Relaxed crystal structures

BiIn2Te3 (P-3m1), relaxed in r2SCAN+rVV10:
{"group": "P-3m1", "cell": {"a": 4.286, "c": 23.886}, "sites": [["Te", "2d", "1/3", "2/3", 0.0648], ["In", "2c", 0, 0, 0.1259], ["Te", "2d", "2/3", "1/3", 0.2099], ["In", "2d", "1/3", "2/3", 0.2878], ["Te", "2c", 0, 0, 0.3531], ["Bi", "2d", "2/3", "1/3", 0.4642]]}

BiIn2Se3 (Immm), relaxed in r2SCAN+rVV10:
{"group": "Immm", "cell": {"a": 4.192, "b": 5.937, "c": 12.837}, "sites": [["Bi", "2a", 0, 0, 0], ["In", "4i", 0, 0, 0.3337], ["Se", "2d", 0.5, 0, 0.5], ["Se", "4j", 0.5, 0, 0.1633]]}

BaIn2Bi (Cmcm), relaxed in r2SCAN+rVV10:
{"group": "Cmcm", "cell": {"a": 7.574, "b": 12.658, "c": 5.434}, "sites": [["Ba", "4c", 0, 0.6582, 0.25], ["Bi", "4c", 0, 0.1473, 0.25], ["In", "8g", 0.2109, 0.9306, 0.25]]}

BaIn2Bi (Cmcm), relaxed in LDA:
{"group": "Cmcm", "cell": {"a": 7.357, "b": 12.411, "c": 5.301}, "sites": [["Ba", "4c", 0, 0.66, 0.25], ["Bi", "4c", 0, 0.1484, 0.25], ["In", "8g", 0.2185, 0.9287, 0.25]]}

MgIn2Bi (P4/mmm), relaxed in r2SCAN+rVV10:
{"group": "P4/mmm", "cell": {"a": 4.409, "c": 5.389}, "sites": [["Mg", "1a", 0, 0, 0], ["In", "2e", 0, 0.5, 0.5], ["Bi", "1c", 0.5, 0.5, 0]]}
